Relaxed structures: Mg2AsCl

In strained Mg2AsCl, one Cl atom in 9 was replaced by S, Se or Te. All runs used one cell of 36 atoms, in which the atoms and the lattice normal to the strained plane relaxed.

Mg2AsCl (P3m1), under -1.2% of biaxial strain in the (0001) plane (on the ordered crystal's own axes), relaxed in PBEsol (Quantum ESPRESSO):
{"group": "P3m1", "cell": {"a": 3.984, "c": 6.539}, "sites": [["As", "1b", "1/3", "2/3", 0.5424], ["Cl", "1a", 0, 0, 0.9948], ["Mg", "1a", 0, 0, 0.368], ["Mg", "1c", "2/3", "1/3", 0.7462]]}

S substituting for Cl in Mg2AsCl (P3m1), under -1.2% of biaxial strain in the (0001) plane (on the ordered crystal's own axes), 1 in 9, relaxed in PBEsol (Quantum ESPRESSO):
{"group": "R3m", "cell": {"a": 11.951, "c": 19.712}, "sites": [["As", "9b", 0.1071, 0.5535, 0.5078], ["As", "9b", 0.1076, 0.5538, 0.1871], ["As", "9b", 0.1097, 0.2194, 0.1795], ["Cl", "3a", 0, 0, 0.3348], ["Cl", "3a", 0, 0, 0.6645], ["Cl", "18c", 0.0008, 0.3225, 0.3313], ["Mg", "3a", 0, 0, 0.1135], ["Mg", "3a", 0, 0, 0.4608], ["Mg", "3a", 0, 0, 0.7864], ["Mg", "9b", 0.2019, 0.1009, 0.9187], ["Mg", "9b", 0.2189, 0.4378, 0.2525], ["Mg", "9b", 0.222, 0.444, 0.9166], ["Mg", "18c", 0.0053, 0.3379, 0.1214], ["S", "3a", 0, 0, 0.9913]]}

Se substituting for Cl in Mg2AsCl (P3m1), under -1.2% of biaxial strain in the (0001) plane (on the ordered crystal's own axes), 1 in 9, relaxed in PBEsol (Quantum ESPRESSO):
{"group": "R3m", "cell": {"a": 11.951, "c": 19.823}, "sites": [["As", "9b", 0.1066, 0.5533, 0.507], ["As", "9b", 0.1085, 0.5542, 0.1856], ["As", "9b", 0.1106, 0.2213, 0.1819], ["Cl", "3a", 0, 0, 0.3347], ["Cl", "3a", 0, 0, 0.6644], ["Cl", "18c", 0.0015, 0.323, 0.3314], ["Mg", "3a", 0, 0, 0.1199], ["Mg", "3a", 0, 0, 0.4594], ["Mg", "3a", 0, 0, 0.7864], ["Mg", "9b", 0.2072, 0.1036, 0.9161], ["Mg", "9b", 0.22, 0.4399, 0.2528], ["Mg", "9b", 0.2209, 0.4419, 0.9175], ["Mg", "18c", 0.0057, 0.3364, 0.1208], ["Se", "3a", 0, 0, 0.9935]]}

Te substituting for Cl in Mg2AsCl (P3m1), under -1.2% of biaxial strain in the (0001) plane (on the ordered crystal's own axes), 1 in 9, relaxed in PBEsol (Quantum ESPRESSO):
{"group": "R3m", "cell": {"a": 11.951, "c": 20.022}, "sites": [["As", "9b", 0.1056, 0.5528, 0.5056], ["As", "9b", 0.1087, 0.5543, 0.852], ["As", "9b", 0.1103, 0.5551, 0.1833], ["Cl", "3a", 0, 0, 0.3344], ["Cl", "3a", 0, 0, 0.6643], ["Cl", "18c", 0.0027, 0.3228, 0.3316], ["Mg", "3a", 0, 0, 0.1309], ["Mg", "3a", 0, 0, 0.4569], ["Mg", "3a", 0, 0, 0.7863], ["Mg", "9b", 0.2143, 0.1072, 0.9116], ["Mg", "9b", 0.2193, 0.4386, 0.9188], ["Mg", "9b", 0.2215, 0.4431, 0.2533], ["Mg", "18c", 0.0066, 0.3342, 0.12], ["Te", "3a", 0, 0, 0.9974]]}
